Relaxed crystal structures

Sr3Pb4Te7 (R3), relaxed in r2SCAN+rVV10:
{"group": "R3", "cell": {"a": 12.306, "c": 11.392}, "sites": [["Pb", "3a", 0, 0, 0], ["Pb", "9b", 0.1428, 0.4284, -0.0001], ["Sr", "9b", 0.858, 0.5724, -0.0008], ["Te", "3a", 0, 0, 0.4957], ["Te", "9b", 0.1403, 0.4277, 0.5], ["Te", "9b", 0.8522, 0.568, 0.4994]]}

Ca3Sn4Te7 (R3), relaxed in r2SCAN+rVV10:
{"group": "R3", "cell": {"a": 11.904, "c": 11.017}, "sites": [["Sn", "3a", 0, 0, 0.003], ["Sn", "9b", 0.1437, 0.4274, 0.0047], ["Ca", "9b", 0.8555, 0.572, 0.0031], ["Te", "3a", 0, 0, 0.5036], ["Te", "9b", 0.1432, 0.4283, 0.5026], ["Te", "9b", 0.8582, 0.5724, 0.5032]]}

Ca3Sn4Te7 (R-3m), relaxed in r2SCAN+rVV10:
{"group": "R-3m", "cell": {"a": 4.49, "c": 77.681}, "sites": [["Ca", "3a", 0, 0, 0], ["Sn", "6c", 0, 0, 0.1432], ["Sn", "6c", 0, 0, 0.2856], ["Ca", "6c", 0, 0, 0.4287], ["Te", "6c", 0, 0, 0.0717], ["Te", "6c", 0, 0, 0.2142], ["Te", "6c", 0, 0, 0.357], ["Te", "3b", 0, 0, 0.5]]}

Na3PbSb3Te7 (R3), relaxed in r2SCAN+rVV10:
{"group": "R3", "cell": {"a": 11.843, "c": 10.902}, "sites": [["Pb", "3a", 0, 0, 0], ["Sb", "9b", 0.1334, 0.43, -0.0102], ["Na", "9b", 0.8506, 0.5676, -0.0097], ["Te", "3a", 0, 0, 0.4701], ["Te", "9b", 0.1316, 0.4165, 0.4845], ["Te", "9b", 0.8515, 0.5752, 0.491]]}

Na3SnSb3Te7 (R3), relaxed in r2SCAN+rVV10:
{"group": "R3", "cell": {"a": 11.805, "c": 10.876}, "sites": [["Sn", "3a", 0, 0, 0.002], ["Sb", "9b", 0.1305, 0.4253, -0.0096], ["Na", "9b", 0.8523, 0.5688, -0.0144], ["Te", "3a", 0, 0, 0.4666], ["Te", "9b", 0.1349, 0.4196, 0.4809], ["Te", "9b", 0.8482, 0.5716, 0.4821]]}

Li3SnSb3Te7 (R3), relaxed in r2SCAN+rVV10:
{"group": "R3", "cell": {"a": 11.457, "c": 10.63}, "sites": [["Sn", "3a", 0, 0, 0], ["Sb", "9b", 0.1326, 0.4272, -0.0138], ["Li", "9b", 0.8424, 0.5745, -0.017], ["Te", "3a", 0, 0, 0.4778], ["Te", "9b", 0.1448, 0.4274, 0.4761], ["Te", "9b", 0.8636, 0.5803, 0.4808]]}

Li3GeSb3Te7 (R3), relaxed in r2SCAN+rVV10:
{"group": "R3", "cell": {"a": 11.343, "c": 10.624}, "sites": [["Ge", "3a", 0, 0, 0.004], ["Sb", "9b", 0.1285, 0.4238, -0.0179], ["Li", "9b", 0.8416, 0.5738, -0.02], ["Te", "3a", 0, 0, 0.4719], ["Te", "9b", 0.1501, 0.4291, 0.471], ["Te", "9b", 0.8568, 0.5701, 0.4658]]}

Li3PbSb3Te7 (R3), relaxed in r2SCAN+rVV10:
{"group": "R3", "cell": {"a": 11.506, "c": 10.675}, "sites": [["Pb", "3a", 0, 0, -0.002], ["Sb", "9b", 0.1351, 0.4308, -0.0173], ["Li", "9b", 0.8395, 0.5737, -0.0239], ["Te", "3a", 0, 0, 0.4796], ["Te", "9b", 0.1391, 0.4265, 0.4759], ["Te", "9b", 0.8671, 0.5852, 0.4897]]}

Li3SnSb3Te7 (R3), relaxed in r2SCAN:
{"group": "R3", "cell": {"a": 11.544, "c": 10.748}, "sites": [["Sn", "3a", 0, 0, 0.001], ["Sb", "9b", 0.1321, 0.4257, -0.0116], ["Li", "9b", 0.8442, 0.578, -0.0143], ["Te", "3a", 0, 0, 0.4735], ["Te", "9b", 0.1436, 0.4253, 0.4739], ["Te", "9b", 0.8612, 0.5795, 0.4771]]}
